Relaxed surfaces of Ag2HgSiSe2S2 (C2)

Miller indices refer to the conventional cell with roughly a = 13.1 Å, b = 5.8 Å, c = 5.8 Å, beta = 116.1°. A slab's termination, or an adsorbate's site, needn't be the most stable one. Unless it was free, the lattice is the bulk crystal's, which may come from another functional.

A (100) slab (4 Ag, 2 Hg, 4 S, 4 Se and 2 Si atoms), relaxed in r2SCAN:
16
Lattice="5.6854 0 0 0 5.7227 0 0 0 26.0913" pbc="T T F"
Ag 0.065 0.112 8.361
Se 4.283 2.061 8.616
S 1.465 4.003 8.818
Hg 3.011 0.134 10.021
Si 0.093 3.011 10.125
S 1.143 1.603 11.343
Se 4.544 4.294 11.588
Ag 2.762 2.767 12.816
Ag 5.605 0.468 13.276
Se 1.701 4.664 14.503
S 3.985 1.632 14.749
Si 2.936 0.224 15.966
Hg 0.168 3.102 16.071
S 4.308 4.955 17.273
Se 1.44 1.174 17.476
Ag 2.908 3.123 17.73

A (100) slab with CO added as an adsorbate (8 Ag, 1 C, 4 Hg, 1 O, 8 S, 8 Se and 4 Si atoms), relaxed in r2SCAN with the first 18 atoms held:
34
Lattice="5.6854 5.7227 0 -5.6854 5.7227 0 0 0 26.0913" pbc="T T F"
Ag 0.065 0.112 7.111
Ag 0.065 5.834 7.111
Se -1.402 2.061 7.366
Se -1.402 7.783 7.366
S 1.465 4.003 7.568
S 1.465 9.726 7.568
Hg -2.674 5.856 8.771
Hg 3.011 5.856 8.771
Si 0.093 3.011 8.875
Si 0.093 8.733 8.875
S 1.143 1.603 10.093
S 1.143 7.326 10.093
Se -1.141 4.294 10.338
Se -1.141 10.016 10.338
Ag -2.924 8.49 11.566
Ag 2.762 8.49 11.566
Ag -0.081 0.468 12.026
Ag -0.081 6.191 12.026
Se -3.997 4.66 13.238
Se 1.735 4.709 13.256
S -1.663 1.674 13.49
S -1.708 7.334 13.513
Si -2.753 5.904 14.711
Si 2.945 6.023 14.71
Hg 0.201 3.147 14.806
Hg 0.166 8.871 14.808
S -1.413 4.883 16.008
S 4.293 5.011 16.032
Se -4.228 6.904 16.214
Se 1.502 7.06 16.193
Ag 2.918 3.144 16.406
Ag -2.199 2.779 17.01
C -1.28 1.853 18.657
O -1.009 1.22 19.552

A (100) slab (8 Ag, 4 Hg, 8 S, 8 Se and 4 Si atoms), relaxed in r2SCAN with the first 18 atoms held:
32
Lattice="5.6854 5.7227 0 -5.6854 5.7227 0 0 0 26.0913" pbc="T T F"
Ag 0.065 0.112 7.111
Ag 0.065 5.834 7.111
Se -1.402 2.061 7.366
Se -1.402 7.783 7.366
S 1.465 4.003 7.568
S 1.465 9.726 7.568
Hg -2.674 5.856 8.771
Hg 3.011 5.856 8.771
Si 0.093 3.011 8.875
Si 0.093 8.733 8.875
S 1.143 1.603 10.093
S 1.143 7.326 10.093
Se -1.141 4.294 10.338
Se -1.141 10.016 10.338
Ag -2.924 8.49 11.566
Ag 2.762 8.49 11.566
Ag -0.081 0.468 12.026
Ag -0.081 6.191 12.026
Se -3.981 4.669 13.251
Se 1.705 4.668 13.25
S -1.697 7.358 13.501
S 3.988 7.36 13.499
Si -2.743 5.949 14.713
Si 2.948 5.945 14.71
Hg 0.18 3.11 14.825
Hg 0.195 8.82 14.823
S -1.374 4.958 16.022
S 4.321 4.953 16.012
Se -4.243 6.899 16.221
Se 1.45 6.89 16.224
Ag -2.767 3.118 16.465
Ag 2.917 3.123 16.459

A (100) slab (6 Ag, 3 Hg, 6 S, 6 Se and 3 Si atoms), relaxed in r2SCAN:
24
Lattice="5.6854 0 0 0 5.7227 0 0 0 31.9678" pbc="T T F"
Ag 0.074 0.108 8.34
Se 4.3 2.053 8.612
S 1.47 4.003 8.79
Hg 3.021 0.122 10.004
Si 0.117 3.008 10.114
S 1.214 1.649 11.34
Se 4.519 4.254 11.568
Ag 2.744 2.795 12.964
Ag 5.556 0.47 13.119
Se 1.647 4.747 14.504
S 4.065 1.563 14.764
Si 2.942 0.224 15.984
Hg 0.214 3.086 15.984
S 4.065 4.609 17.204
Se 1.647 1.424 17.464
Ag 5.556 5.701 18.849
Ag 2.744 3.377 19.003
Se 4.519 1.918 20.4
S 1.214 4.523 20.628
Si 0.117 3.163 21.854
Hg 3.021 0.326 21.964
S 1.47 2.169 23.177
Se 4.3 4.119 23.356
Ag 0.074 0.341 23.627

A (100) slab (6 Ag, 3 Hg, 6 S, 6 Se and 3 Si atoms), relaxed in r2SCAN with the first 11 atoms held:
24
Lattice="5.6854 0 0 0 5.7227 0 0 0 30.5966" pbc="T T F"
Ag 5.551 0.448 11.582
Ag 2.708 2.787 11.644
Se 1.648 4.779 13.076
S 4.123 1.536 13.324
Si 2.979 0.224 14.551
Hg 0.249 3.086 14.551
S 4.123 4.635 15.778
Se 1.648 1.392 16.026
Ag 5.551 0.001 17.52
Ag 2.708 3.384 17.458
Se 4.49 1.993 18.953
Se 4.49 1.841 7.32
S 1.169 4.217 7.455
Hg 2.917 0.054 8.325
Si 0.071 3.028 8.797
S 1.263 1.704 9.991
Se 4.397 4.258 10.207
S 1.203 4.364 19.218
Hg 3.637 5.179 19.738
Si 0.303 2.89 20.429
S 1.481 1.336 21.225
Ag 4.862 0.598 22.043
Ag 3.052 2.781 22.206
Se 5.249 3.824 22.49

A (001) slab (12 Ag, 6 Hg, 12 S, 12 Se and 6 Si atoms), relaxed in r2SCAN with the first 22 atoms held:
48
Lattice="7.0978 0 0 2.5437 10.4191 0 0 0 29.9123" pbc="T T F"
Se 6.98 1.253 11.472
Se 4.703 6.462 11.472
Hg 1.208 3.359 12.371
Hg 6.029 8.568 12.371
Se 3.654 2.901 13.269
Se 8.475 8.111 13.269
Ag 7.001 0.104 13.886
Ag 4.724 5.314 13.886
S 7.173 4.841 14.296
S 4.896 10.05 14.296
Si 3.425 1.348 14.956
Si 8.245 6.558 14.956
S 5.413 0.969 15.616
S 3.136 6.179 15.616
Ag 6.73 3.088 16.026
Ag 4.452 8.297 16.026
Se 2.129 2.235 16.643
Se 6.95 7.444 16.643
Hg 3.454 4.341 17.542
Hg 8.275 9.55 17.542
Se 5.9 3.883 18.44
Se 3.623 9.093 18.44
Se 1.319 1.708 7.876
Se 6.332 6.729 7.869
Hg 4.225 7.92 8.255
S 4.959 3.782 9.01
Ag 2.485 3.638 9.133
Ag 7.021 8.937 9.076
S 2.454 9.19 9.147
Si 1.164 0.541 9.701
Si 5.971 5.404 9.817
S 8.004 5.15 10.432
S 5.663 10.409 10.487
Ag 4.501 2.128 10.808
Ag 2.166 7.297 10.851
Ag 1.986 1.134 19.107
Ag 7.063 6.298 19.077
S 4.512 0.642 19.389
S 2.425 5.83 19.439
Si 5.706 2.279 20.102
Si 3.374 7.628 20.213
Ag 2.088 3.696 20.681
S 5.513 7.428 20.757
S 0.477 1.858 20.947
Ag 7.661 9.262 20.873
Hg 5.116 5.266 21.621
Se 4.411 2.945 21.945
Se 2.396 8.142 22.119

A (110) slab (12 Ag, 6 Hg, 12 S, 12 Se and 6 Si atoms), relaxed in r2SCAN with the first 20 atoms held:
48
Lattice="7.0978 0 0 -2.6045 10.5264 0 0 0 29.7542" pbc="T T F"
Hg 3.583 1.501 12.318
Hg -1.269 6.764 12.318
Se 1.137 0.703 12.935
Se 3.383 5.966 12.935
Ag 0.308 3.223 13.266
Ag 2.554 8.486 13.266
Se 4.908 2.776 14.219
Se 0.057 8.039 14.219
Si 3.612 4.599 14.776
Si -1.239 9.862 14.776
S 1.624 4.021 15.271
S 3.87 9.284 15.271
Ag 4.887 0.619 15.798
Ag 0.036 5.882 15.798
S 2.438 0.304 16.34
S 4.685 5.568 16.34
Hg 1.306 2.473 17.436
Hg 3.552 7.736 17.436
Se 5.957 1.675 18.053
Se 1.106 6.938 18.053
Se 0.689 10.088 7.631
Se 5.788 4.767 7.717
Hg 5.459 0.665 8.136
Se 2.014 7.003 8.6
Ag 2.776 1.824 8.768
Ag 4.548 6.714 8.839
Se 0.189 1.867 9.284
Si 0.958 8.719 9.566
Si 5.952 3.794 9.659
S -1.058 8.292 10.144
S 3.969 3.216 10.371
Ag 2.386 5.219 10.413
Ag 4.451 10.096 10.789
S 1.989 9.772 11.146
S -0.02 4.671 11.267
Ag 5.341 4.297 18.401
Ag 0.118 9.423 18.41
Se 2.717 3.762 19.261
Se 4.734 9.006 19.418
Si 1.287 5.478 19.845
Si 6.164 0.453 19.987
S 4.007 0.114 20.367
S -0.581 4.87 20.543
Ag 4.765 6.569 20.489
Ag 1.93 1.821 20.703
Hg 1.777 8.468 21.166
S 2.414 6.247 21.551
S -0.108 1.098 21.739

A (20-1) slab (12 Ag, 6 Hg, 12 S, 12 Se and 6 Si atoms), relaxed in r2SCAN with the first 22 atoms held:
48
Lattice="7.1579 0 0 2.6419 10.4357 0 0 0 29.7577" pbc="T T F"
S 4.703 3.738 11.482
S 2.445 8.956 11.482
Hg 3.78 1.365 12.319
Hg 8.68 6.583 12.319
S 1.418 2.317 13.157
S 6.318 7.534 13.157
Ag 0.109 0.193 13.352
Ag 5.009 5.411 13.352
Se 4.852 0.304 14.493
Se 2.594 5.522 14.493
Si 1.433 3.569 14.879
Si 6.333 8.787 14.879
Se 6.372 4.06 15.264
Se 4.114 9.278 15.264
Ag 4.8 2.224 16.406
Ag 2.542 7.441 16.406
S 2.356 2.722 16.601
S 7.256 7.94 16.601
Hg 1.433 0.349 17.438
Hg 6.333 5.567 17.438
S 6.229 1.301 18.276
S 3.971 6.519 18.276
S 3.757 3.358 7.945
S 8.51 8.821 7.903
Hg 3.368 7.669 8.331
Ag 7.679 6.676 8.754
Ag 2.293 1.644 8.906
Se 6.935 1.408 9.053
Se 5.139 6.334 9.342
Si 3.79 4.401 9.681
Si 8.657 9.962 9.802
Se 6.402 10.248 10.193
Se 1.585 4.942 10.267
Ag 7.086 2.856 11.205
Ag 4.862 8.322 11.242
Ag 3.205 4.076 18.557
Ag 7.71 9.495 18.578
Se 7.687 4.431 19.404
Se 5.152 9.668 19.53
Si 6.314 2.65 19.948
Si 4.009 7.684 20.073
Se 8.85 7.931 20.479
Ag 2.565 1.568 20.703
Se 4.35 3.341 20.774
Ag 6.608 6.065 20.947
Hg 9.326 10.159 21.37
S 7.394 1.943 21.706
S 4.755 7.155 21.913
